Relaxed structures from a DFT study of N on O's site in amorphous Ga-Zn oxide (Ga:Zn = 5:1)

They can include metastable forms and reference structures, such as a clean host or a free molecule. Learned potentials proposed many of the starting structures, and made any amorphous part.

A periodic cell (Ga60NO101Zn12, charge -1), relaxed in HSE06:
174
Lattice="12.7669 0 0 0 12.7669 0 0 0 12.7669" pbc="T T T"
O 5.455 11.54 0.067
O 7.728 0.454 0.211
O 10.929 4.058 0.212
Ga 3.632 7.053 0.178
Ga 5.884 9.795 0.337
O 0.461 2.287 0.426
O 0.779 5.29 0.391
O 12.093 9.158 0.4
Ga 11.755 1.143 0.472
Ga 7.234 2.236 0.582
Ga 1.168 8.981 0.64
O 2.685 0.334 0.687
Ga 1.302 11.835 0.661
O 10.585 6.586 0.904
O 4.617 8.57 0.948
O 5.884 4.022 1.033
O 7.605 9.709 1.04
O 2.773 3.168 1.168
Zn 4.402 12.583 1.335
O 8.091 6.02 1.354
Zn 8.465 11.774 1.398
Ga 1.734 1.69 1.672
O 3.036 6.237 1.723
Ga 4.45 3.091 1.826
Ga 11.436 8.109 1.762
O 1.731 10.339 1.849
Ga 11.198 3.597 1.99
O 0.547 7.681 1.983
O 11.022 1.773 2.125
Ga 1.104 5.928 2.102
O 0.66 0.142 2.166
O 5.165 1.435 2.174
Ga 6.666 5.254 2.279
O 10.008 9.253 2.317
O 7.879 2.206 2.353
Ga 9.622 6.147 2.639
O 12.645 4.367 2.748
Ga 8.138 8.871 2.663
O 9.987 11.956 2.711
Ga 4.844 8.193 2.752
O 9.79 4.34 2.942
O 5.371 6.441 2.915
O 7.133 12.125 2.94
O 4.347 11.393 2.992
Ga 6.687 1.102 3.205
O 11.166 7.007 3.341
O 6.288 9.181 3.257
Ga 2.774 10.493 3.327
Ga 3.663 5.641 3.42
O 4.316 3.904 3.514
Ga 10.394 0.746 3.571
O 1.524 2.107 3.634
O 8.395 7.217 3.578
Ga 5.982 10.941 3.689
O 7.026 4.275 3.81
O 1.772 5.466 3.781
O 3.428 8.796 3.78
Ga 10.216 10.469 3.799
Ga 0.883 0.363 3.936
Ga 8.633 3.32 3.99
Ga 0.714 3.712 4.293
O 8.577 9.639 4.454
O 11.944 0.47 4.601
O 1.858 11.659 4.571
O 9.182 1.63 4.671
Ga 11.743 7.829 4.841
O 11.663 9.698 4.752
O 6.257 1.72 4.897
Ga 5.523 3.491 4.863
O 3.67 6.316 5.2
Ga 8.601 7.922 5.341
O 11.937 3.161 5.368
O 6.464 11.099 5.469
O 9.989 11.505 5.477
O 9.13 4.143 5.696
Ga 1.831 6.105 5.665
Zn 3.688 8.349 5.711
O 0.355 7.181 5.779
O 1.589 4.275 5.928
O 10.29 7.431 6.003
Ga 8.304 10.951 6.04
O 4.12 2.475 6.14
O 3.716 10.289 6.138
Ga 12.09 1.423 6.206
O 7.377 7.016 6.326
Ga 11.603 10.839 6.346
O 6.015 4.378 6.373
Ga 2.125 11.147 6.352
Ga 10.677 3.803 6.57
Zn 7.801 5.141 6.628
Zn 5.021 5.941 6.639
Zn 8.64 1.333 6.7
Ga 5.557 1.46 6.672
O 1.145 1.554 6.668
Ga 2.449 2.881 6.798
O 0.7 10.063 6.785
Ga 5.253 10.959 6.826
O 8.267 9.296 7.007
O 4.953 7.871 7.098
O 12.162 12.463 7.117
O 2.396 7.503 7.199
O 10.564 1.999 7.342
O 8.1 12.261 7.388
O 5.036 12.661 7.495
O 7.003 2.039 7.619
Ga 10.922 6.833 7.625
Ga 6.662 8.257 7.624
Ga 0.887 8.457 7.702
O 2.464 12.299 7.731
O 11.159 5.041 7.842
O 10.79 10.266 7.943
Ga 0.835 0.178 8.222
O 6.014 10.058 8.225
O 12.192 7.761 8.415
O 2.623 3.506 8.505
O 4.586 5.705 8.544
Ga 9.303 9.345 8.543
O 8.003 4.86 8.561
Zn 6.58 3.594 8.685
Ga 3.591 7.278 8.657
O 9.723 7.532 9.015
Ga 3.916 12.504 9.029
Ga 7.499 11.895 9.092
O 0.084 1.521 9.202
Ga 11.022 1.63 9.225
O 7.065 7.529 9.252
Ga 11.474 11.185 9.422
O 0.509 11.531 9.503
O 1.512 8.744 9.562
Zn 1.334 2.848 9.722
Ga 3.552 4.656 9.664
Ga 8.362 6.18 9.739
O 8.424 10.394 9.731
Zn 11.624 4.817 9.839
O 2.441 6.191 9.813
O 3.465 10.877 9.806
O 10.505 12.723 9.845
O 4.444 8.305 9.92
Ga 5.146 10.038 9.943
O 3.416 1.163 9.951
O 10.41 3.151 9.951
O 5.779 11.888 10.032
O 5.31 3.696 10.196
Ga 1.744 10.406 10.327
O 7.845 0.388 10.419
Ga 10.944 7.998 10.624
O 11.185 9.818 10.596
Ga 1.196 7.205 10.667
Ga 5.896 7.418 10.769
O 0.305 3.956 10.863
N 12.165 6.628 10.93
Ga 4.3 2.304 11.016
O 9.653 5.394 11.072
O 2.942 3.583 11.246
O 7.296 6.232 11.373
O 6.289 9.256 11.367
Ga 9.336 0.153 11.456
Ga 9.724 3.403 11.649
Zn 8.452 9.741 11.644
Ga 6.364 0.01 11.682
O 9.383 8.068 11.7
Zn 6.212 4.618 11.831
O 4.808 6.266 11.829
O 7.938 3.385 12.124
O 1.573 10.464 12.128
O 5.535 1.621 12.169
O 10.28 1.553 12.171
O 2.078 7.78 12.268
Ga 1.41 3.717 12.385
Zn 11.281 10.687 12.441
O 9.435 11.319 12.39
Ga 11.838 5.626 12.491
Ga 8.896 6.447 12.476
O 12.353 12.281 12.69
